Relaxed structures from a DFT study of Y on Nb's site at the top of the slip by 1/2[1-11] on (110) in Nb (Im-3m)

They can include metastable forms and reference structures, such as a clean host or a free molecule. Learned potentials proposed many of the starting structures, and made any amorphous part.

A guest at one site (Nb107Y), relaxed in r2SCAN with the slip held:
108
Lattice="7.6295 -5.3949 0 1.9074 10.7897 0 -1.4305 0 21.1812" pbc="T T T"
Nb 5.72 -4.049 1.073
Nb 1.911 -1.346 1.069
Nb 4.772 -1.348 1.072
Nb 7.622 -1.343 1.076
Nb 3.813 1.348 1.062
Nb 0.943 1.353 1.076
Nb 6.681 1.352 1.066
Nb 2.853 4.045 1.064
Nb 5.723 4.039 1.057
Nb 8.587 4.048 1.074
Nb 1.914 6.746 1.07
Nb 4.774 6.736 1.07
Nb 3.815 -2.699 3.399
Nb 6.666 -2.696 3.417
Nb -0.001 0.002 3.418
Nb 2.86 -0.006 3.402
Nb 5.72 0.001 3.398
Nb 1.908 2.701 3.392
Nb 4.768 2.696 3.387
Nb 7.627 2.695 3.391
Nb 0.956 5.398 3.411
Nb 3.819 5.392 3.396
Nb 6.675 5.399 3.403
Nb 2.872 8.093 3.405
Nb 5.71 -4.027 5.745
Nb 1.918 -1.366 5.73
Nb 7.631 -1.354 5.729
Nb 4.772 -1.346 5.715
Nb 3.818 1.337 5.693
Nb 0.977 1.354 5.69
Nb 6.674 1.37 5.705
Nb 2.864 4.022 5.699
Nb 8.558 4.041 5.683
Nb 5.718 4.063 5.695
Nb 1.906 6.741 5.719
Nb 4.769 6.744 5.709
Nb 4.776 2.713 8.045
Nb 3.811 -2.683 8.09
Nb 6.664 -2.496 8.086
Nb 2.979 -0.022 8.105
Nb 5.733 0.096 8.065
Nb 1.924 2.682 8.067
Nb 7.61 2.712 8.066
Nb 3.803 5.308 8.061
Nb 0.945 5.386 8.065
Nb 6.568 5.446 8.114
Nb 2.861 7.86 8.068
Y 0.011 -0.028 8.204
Nb 5.267 -2.792 10.6
Nb 7.163 -0.057 10.589
Nb 4.35 -0.047 10.605
Nb 0.508 2.704 10.611
Nb 3.374 2.731 10.577
Nb 6.179 2.652 10.582
Nb 5.189 5.417 10.602
Nb 2.369 5.45 10.584
Nb 1.397 8.103 10.611
Nb 4.253 8.181 10.592
Nb 1.517 0.076 10.723
Nb 8.025 5.347 10.711
Nb 3.346 -1.353 12.936
Nb 6.214 -1.375 12.945
Nb 5.261 1.333 12.927
Nb 1.439 4.055 12.948
Nb 4.281 4.056 12.925
Nb 6.186 6.741 12.939
Nb 3.322 6.771 12.944
Nb -0.482 1.342 12.98
Nb 2.409 1.359 12.959
Nb 7.129 4.037 12.962
Nb 0.473 6.738 12.951
Nb 2.384 9.454 12.979
Nb 3.338 2.691 15.24
Nb 6.204 2.699 15.244
Nb 5.237 -2.695 15.264
Nb 1.429 -0.004 15.282
Nb 4.304 -0.005 15.256
Nb 7.162 0.002 15.256
Nb 0.468 2.698 15.264
Nb 2.38 5.393 15.254
Nb 5.235 5.398 15.253
Nb 8.102 5.401 15.283
Nb 1.439 8.096 15.268
Nb 4.293 8.091 15.264
Nb 3.343 -1.351 17.598
Nb 6.197 -1.343 17.596
Nb 2.385 1.345 17.592
Nb 5.248 1.35 17.582
Nb -0.484 1.355 17.611
Nb 1.428 4.043 17.59
Nb 4.294 4.04 17.583
Nb 7.152 4.05 17.595
Nb 0.48 6.746 17.595
Nb 3.34 6.737 17.595
Nb 6.192 6.744 17.6
Nb 2.387 9.443 17.612
Nb 5.242 -2.694 19.929
Nb 1.429 0.003 19.926
Nb 4.292 0 19.92
Nb 7.156 0.004 19.919
Nb 0.471 2.702 19.922
Nb 3.336 2.692 19.909
Nb 6.204 2.696 19.913
Nb 2.388 5.392 19.917
Nb 5.242 5.387 19.92
Nb 8.102 5.397 19.931
Nb 1.437 8.093 19.924
Nb 4.293 8.09 19.929

A guest at one site (Nb107Y), relaxed in r2SCAN with the slip held:
108
Lattice="7.6295 -5.3949 0 1.9074 10.7897 0 -1.4305 0 21.1812" pbc="T T T"
Nb 8.58 4.04 1.048
Nb 2.865 4.052 1.045
Nb 5.716 -4.036 1.06
Nb 1.918 -1.357 1.06
Nb 4.768 -1.349 1.054
Nb 7.618 -1.342 1.058
Nb 0.955 1.349 1.052
Nb 3.82 1.338 1.057
Nb 6.677 1.355 1.059
Nb 5.723 4.048 1.071
Nb 1.907 6.744 1.076
Nb 4.767 6.737 1.06
Nb -0.043 -0.06 3.308
Nb 1.95 2.756 3.305
Nb 3.813 -2.698 3.396
Nb 6.668 -2.687 3.394
Nb 2.869 -0.01 3.394
Nb 5.723 0.002 3.394
Nb 4.77 2.694 3.399
Nb 7.623 2.696 3.407
Nb 0.952 5.398 3.402
Nb 3.821 5.397 3.405
Nb 6.675 5.398 3.403
Nb 2.862 8.088 3.404
Nb 5.611 -4.033 5.745
Nb 1.947 -1.454 5.739
Nb 4.768 -1.348 5.736
Nb 7.587 -1.246 5.739
Nb 3.926 1.339 5.741
Y 0.954 1.352 5.735
Nb 6.683 1.359 5.744
Nb 2.869 4.048 5.746
Nb 5.723 4.047 5.732
Nb 1.907 6.74 5.731
Nb 4.762 6.732 5.744
Nb 8.575 4.044 5.754
Nb 3.826 -2.699 8.109
Nb 6.67 -2.691 8.12
Nb 2.867 -0.009 8.113
Nb 5.712 0.009 8.107
Nb 4.766 2.71 8.102
Nb 7.623 2.695 8.097
Nb 0.95 5.411 8.104
Nb 3.82 5.4 8.097
Nb 6.678 5.391 8.104
Nb 2.863 8.071 8.1
Nb -0.014 -0.068 8.194
Nb 1.924 2.755 8.195
Nb 5.254 -2.694 10.602
Nb 1.42 -0.005 10.627
Nb 4.281 -0.007 10.599
Nb 7.153 -0.002 10.601
Nb 0.484 2.708 10.63
Nb 3.353 2.693 10.634
Nb 6.194 2.691 10.596
Nb 2.391 5.39 10.594
Nb 5.252 5.396 10.594
Nb 8.091 5.402 10.636
Nb 1.425 8.099 10.591
Nb 4.292 8.093 10.598
Nb 3.341 -1.357 12.941
Nb 6.197 -1.339 12.943
Nb 5.246 1.348 12.944
Nb 4.294 4.046 12.946
Nb 7.15 4.046 12.946
Nb 1.43 4.051 12.947
Nb 0.477 6.748 12.934
Nb 3.339 6.74 12.934
Nb 6.199 6.743 12.946
Nb 2.385 9.436 12.947
Nb 2.385 1.339 12.956
Nb -0.479 1.358 12.957
Nb 7.151 0.007 15.25
Nb 2.381 5.392 15.248
Nb 4.291 8.087 15.246
Nb 5.243 -2.694 15.257
Nb 1.433 -0.004 15.256
Nb 4.293 0.002 15.255
Nb 0.475 2.7 15.256
Nb 3.337 2.697 15.258
Nb 6.201 2.703 15.252
Nb 5.243 5.392 15.255
Nb 8.11 5.394 15.255
Nb 1.433 8.09 15.251
Nb 3.34 -1.35 17.587
Nb 6.198 -1.344 17.586
Nb -0.478 1.347 17.585
Nb 2.386 1.348 17.585
Nb 5.243 1.349 17.59
Nb 1.426 4.047 17.589
Nb 4.29 4.047 17.59
Nb 7.156 4.046 17.592
Nb 0.475 6.744 17.588
Nb 3.34 6.744 17.585
Nb 6.198 6.744 17.586
Nb 2.388 9.436 17.584
Nb 5.244 -2.696 19.903
Nb 1.435 -0.003 19.902
Nb 4.29 0.003 19.916
Nb 7.147 0.004 19.915
Nb 0.471 2.69 19.908
Nb 3.34 2.696 19.914
Nb 6.203 2.705 19.919
Nb 2.379 5.389 19.918
Nb 5.242 5.398 19.914
Nb 8.113 5.4 19.91
Nb 1.436 8.087 19.915
Nb 4.292 8.091 19.917

A guest at one site (Nb107Y), relaxed in r2SCAN with the slip held:
108
Lattice="7.6295 -5.3949 0 1.9074 10.7897 0 -1.4305 0 21.1812" pbc="T T T"
Nb 5.712 -4.03 1.044
Nb 1.914 -1.361 1.043
Nb 0.998 1.406 0.951
Nb 8.537 3.986 0.951
Nb 4.766 -1.345 1.054
Nb 7.625 -1.344 1.06
Nb 3.82 1.341 1.059
Nb 6.672 1.346 1.068
Nb 2.869 4.048 1.066
Nb 5.721 4.054 1.064
Nb 1.91 6.736 1.064
Nb 4.768 6.743 1.057
Nb 3.814 -2.696 3.425
Nb 6.649 -2.581 3.428
Y -0.003 -0.002 3.389
Nb 2.974 -0.002 3.429
Nb 5.731 0.012 3.425
Nb 1.924 2.711 3.423
Nb 4.769 2.696 3.429
Nb 7.613 2.684 3.429
Nb 0.955 5.395 3.429
Nb 3.808 5.383 3.427
Nb 6.56 5.398 3.433
Nb 2.889 7.977 3.433
Nb 5.717 -4.038 5.77
Nb 1.91 -1.357 5.77
Nb 4.773 -1.352 5.764
Nb 7.635 -1.35 5.765
Nb 3.821 1.34 5.763
Nb 6.672 1.347 5.762
Nb 0.992 1.391 5.837
Nb 2.866 4.045 5.76
Nb 8.545 4.007 5.844
Nb 5.714 4.053 5.767
Nb 1.905 6.745 5.77
Nb 4.763 6.746 5.767
Nb 3.818 -2.696 8.114
Nb 6.668 -2.695 8.106
Nb -0.002 0 8.11
Nb 2.874 -0.02 8.102
Nb 5.733 0.012 8.107
Nb 1.919 2.677 8.119
Nb 4.767 2.693 8.1
Nb 7.615 2.718 8.121
Nb 0.955 5.397 8.098
Nb 3.808 5.382 8.109
Nb 6.661 5.414 8.106
Nb 2.869 8.092 8.106
Nb 5.245 -2.707 10.602
Nb 1.426 0.012 10.597
Nb 4.285 -0.001 10.594
Nb 7.153 -0.009 10.602
Nb 0.471 2.702 10.605
Nb 3.337 2.712 10.599
Nb 6.202 2.682 10.599
Nb 2.382 5.406 10.599
Nb 5.251 5.39 10.596
Nb 8.112 5.387 10.6
Nb 1.439 8.094 10.604
Nb 4.288 8.097 10.599
Nb 3.336 -1.343 12.93
Nb 6.195 -1.345 12.938
Nb -0.478 1.35 12.939
Nb 2.381 1.353 12.937
Nb 5.245 1.351 12.931
Nb 1.428 4.046 12.94
Nb 4.292 4.044 12.932
Nb 7.158 4.041 12.935
Nb 0.478 6.74 12.941
Nb 3.339 6.741 12.931
Nb 6.199 6.741 12.931
Nb 2.388 9.44 12.937
Nb 5.242 -2.691 15.24
Nb 1.43 0 15.239
Nb 4.287 0.007 15.241
Nb 0.472 2.697 15.25
Nb 3.337 2.699 15.247
Nb 6.203 2.699 15.249
Nb 2.386 5.39 15.246
Nb 5.247 5.393 15.237
Nb 8.108 5.393 15.239
Nb 1.436 8.084 15.244
Nb 4.294 8.091 15.238
Nb 7.151 0.001 15.252
Nb 3.338 -1.344 17.576
Nb 6.188 -1.341 17.584
Nb -0.482 1.341 17.57
Nb 2.386 1.345 17.579
Nb 5.247 1.363 17.59
Nb 1.422 4.034 17.591
Nb 4.29 4.051 17.581
Nb 7.161 4.053 17.572
Nb 0.482 6.738 17.585
Nb 3.341 6.737 17.578
Nb 6.198 6.748 17.562
Nb 2.391 9.433 17.562
Nb 5.232 -2.689 19.899
Nb 1.437 -0.015 19.898
Nb 4.291 0.008 19.908
Nb 7.152 0.001 19.923
Nb 0.482 2.703 19.891
Nb 3.338 2.698 19.92
Nb 6.195 2.694 19.893
Nb 2.383 5.387 19.911
Nb 5.239 5.41 19.901
Nb 8.109 5.394 19.887
Nb 1.445 8.082 19.902
Nb 4.291 8.092 19.899

A guest at one site (Nb107Y), relaxed in r2SCAN with the slip held:
108
Lattice="7.6295 -5.3949 0 1.9074 10.7897 0 -1.4305 0 21.1812" pbc="T T T"
Nb 4.767 -1.348 1.081
Nb 7.595 -1.23 1.077
Y 0.954 1.349 1.074
Nb 3.94 1.346 1.075
Nb 6.687 1.361 1.081
Nb 5.724 4.046 1.081
Nb 8.568 4.035 1.083
Nb 2.877 4.057 1.077
Nb 1.907 6.742 1.078
Nb 4.758 6.73 1.082
Nb 7.506 6.749 1.083
Nb 3.845 9.321 1.078
Nb 4.772 2.694 3.443
Nb 7.625 2.695 3.442
Nb 0.952 5.396 3.442
Nb 3.816 5.398 3.439
Nb 6.672 5.404 3.447
Nb 2.861 8.088 3.444
Nb 3.813 -2.694 3.453
Nb 6.669 -2.688 3.46
Nb -0.039 -0.05 3.538
Nb 2.871 -0.012 3.455
Nb 5.725 0 3.45
Nb 1.947 2.743 3.537
Nb 1.906 6.741 5.749
Nb 5.714 -4.039 5.767
Nb 1.919 -1.353 5.763
Nb 4.768 -1.349 5.771
Nb 7.616 -1.346 5.763
Nb 0.953 1.348 5.775
Nb 3.825 1.344 5.764
Nb 6.675 1.355 5.76
Nb 5.724 4.048 5.752
Nb 8.579 4.042 5.776
Nb 2.866 4.05 5.771
Nb 4.768 6.738 5.76
Nb 3.814 -2.698 8.1
Nb 6.669 -2.695 8.111
Nb 0.008 0.001 8.105
Nb 2.866 -0.002 8.109
Nb 5.72 0.008 8.097
Nb 1.903 2.692 8.104
Nb 4.773 2.699 8.099
Nb 7.639 2.706 8.091
Nb 0.943 5.396 8.095
Nb 3.805 5.385 8.09
Nb 6.671 5.396 8.102
Nb 2.872 8.085 8.094
Nb 5.239 -2.699 10.597
Nb 1.433 0.002 10.596
Nb 4.293 -0.002 10.596
Nb 7.153 -0.001 10.592
Nb 0.478 2.701 10.593
Nb 3.342 2.697 10.592
Nb 6.202 2.698 10.589
Nb 2.383 5.396 10.586
Nb 5.243 5.39 10.591
Nb 8.106 5.397 10.591
Nb 1.431 8.097 10.588
Nb 4.288 8.088 10.591
Nb 3.338 -1.349 12.927
Nb 6.2 -1.346 12.926
Nb -0.478 1.348 12.925
Nb 2.385 1.35 12.924
Nb 5.244 1.349 12.928
Nb 1.43 4.048 12.929
Nb 4.292 4.046 12.928
Nb 7.152 4.043 12.929
Nb 0.477 6.744 12.928
Nb 3.339 6.744 12.926
Nb 6.198 6.741 12.924
Nb 2.385 9.44 12.925
Nb 5.244 -2.696 15.225
Nb 1.434 -0.003 15.224
Nb 4.292 0.002 15.236
Nb 7.147 0.003 15.237
Nb 0.471 2.693 15.231
Nb 3.338 2.695 15.234
Nb 6.202 2.704 15.244
Nb 2.38 5.389 15.242
Nb 5.243 5.398 15.236
Nb 8.111 5.399 15.232
Nb 1.436 8.09 15.237
Nb 4.293 8.09 15.236
Nb 3.338 -1.35 17.561
Nb 6.185 -1.343 17.568
Nb -0.476 1.349 17.56
Nb 2.39 1.337 17.567
Nb 5.245 1.356 17.57
Nb 4.291 4.047 17.58
Nb 7.148 4.039 17.557
Nb 1.436 4.052 17.555
Nb 0.477 6.744 17.581
Nb 3.338 6.737 17.571
Nb 6.194 6.756 17.569
Nb 2.397 9.435 17.567
Nb 0.519 2.751 19.805
Nb 8.061 5.341 19.807
Nb 5.235 -2.684 19.894
Nb 1.438 -0.011 19.89
Nb 4.292 -0.001 19.894
Nb 7.152 0.003 19.899
Nb 3.342 2.69 19.899
Nb 6.196 2.693 19.907
Nb 2.391 5.397 19.904
Nb 5.242 5.4 19.904
Nb 1.433 8.089 19.901
Nb 4.291 8.094 19.897

A guest at one site (Nb107Y), relaxed in r2SCAN with the slip held:
108
Lattice="7.6295 -5.3949 0 1.9074 10.7897 0 -1.4305 0 21.1812" pbc="T T T"
Nb 5.721 -4.046 1.112
Nb 4.775 -1.359 1.112
Nb 7.63 -1.351 1.108
Nb 6.679 1.341 1.103
Nb 0.946 1.36 1.112
Nb 5.727 4.047 1.099
Nb 2.861 4.05 1.102
Nb 8.579 4.051 1.106
Nb 1.905 6.741 1.1
Nb 4.77 6.741 1.105
Nb 3.855 1.401 1.195
Nb 3.772 9.393 1.197
Nb 3.827 -2.7 3.447
Nb -0.006 0.01 3.447
Nb 5.726 -0.011 3.445
Nb 1.895 2.704 3.446
Nb 7.629 2.695 3.434
Nb 0.955 5.4 3.44
Nb 3.816 5.394 3.432
Nb 6.677 5.389 3.444
Nb 6.676 -2.697 3.452
Nb 2.858 0.002 3.455
Nb 4.771 2.704 3.456
Nb 2.859 8.085 3.457
Nb 5.722 4.039 5.747
Nb 1.912 6.749 5.747
Nb 5.721 -4.049 5.754
Nb 1.91 -1.343 5.758
Nb 4.77 -1.348 5.765
Nb 7.629 -1.348 5.752
Nb 3.81 1.347 5.759
Nb 6.679 1.344 5.753
Nb 0.949 1.351 5.765
Nb 8.58 4.047 5.753
Nb 2.857 4.05 5.75
Nb 4.776 6.741 5.751
Nb 3.817 -2.696 8.091
Nb 6.676 -2.7 8.089
Nb -0.002 -0.003 8.094
Nb 2.861 0.003 8.091
Nb 5.726 0 8.092
Nb 1.907 2.701 8.092
Nb 4.765 2.697 8.09
Nb 7.629 2.693 8.09
Nb 0.955 5.396 8.088
Nb 3.814 5.399 8.088
Nb 6.675 5.391 8.09
Nb 2.863 8.095 8.086
Nb 5.245 -2.695 10.581
Nb 1.431 -0.003 10.579
Nb 4.294 0.003 10.577
Nb 7.153 0.004 10.581
Nb 0.475 2.696 10.58
Nb 3.336 2.695 10.585
Nb 6.2 2.702 10.581
Nb 2.385 5.391 10.583
Nb 5.244 5.394 10.582
Nb 8.103 5.395 10.579
Nb 1.434 8.092 10.581
Nb 4.292 8.089 10.579
Nb 3.343 -1.351 12.906
Nb 6.2 -1.345 12.917
Nb -0.478 1.348 12.906
Nb 2.382 1.343 12.913
Nb 5.249 1.348 12.918
Nb 1.423 4.049 12.919
Nb 4.287 4.04 12.924
Nb 7.149 4.051 12.918
Nb 3.342 6.739 12.921
Nb 6.199 6.743 12.919
Nb 0.477 6.751 12.924
Nb 2.389 9.443 12.912
Nb 5.245 -2.697 15.219
Nb 1.434 -0.002 15.216
Nb 4.297 -0.01 15.224
Nb 7.152 0.005 15.227
Nb 0.465 2.7 15.224
Nb 3.34 2.704 15.214
Nb 6.199 2.7 15.237
Nb 2.383 5.395 15.239
Nb 5.244 5.39 15.23
Nb 8.102 5.406 15.226
Nb 1.428 8.086 15.215
Nb 4.303 8.086 15.225
Nb 2.427 1.397 17.474
Nb 2.344 9.389 17.475
Nb 3.345 -1.36 17.559
Nb 6.2 -1.349 17.559
Nb 5.249 1.344 17.565
Nb -0.484 1.359 17.559
Nb 1.429 4.049 17.566
Nb 4.294 4.049 17.57
Nb 7.15 4.053 17.568
Nb 0.472 6.743 17.572
Nb 3.337 6.739 17.569
Nb 6.199 6.746 17.563
Nb 5.245 -2.697 19.926
Y 1.431 0 19.926
Nb 4.418 -0.002 19.925
Nb 7.163 0.011 19.924
Nb 3.35 2.709 19.923
Nb 6.199 2.697 19.926
Nb 0.444 2.816 19.924
Nb 2.384 5.395 19.926
Nb 5.234 5.384 19.928
Nb 7.98 5.397 19.927
Nb 4.325 7.973 19.928
Nb 1.418 8.081 19.929
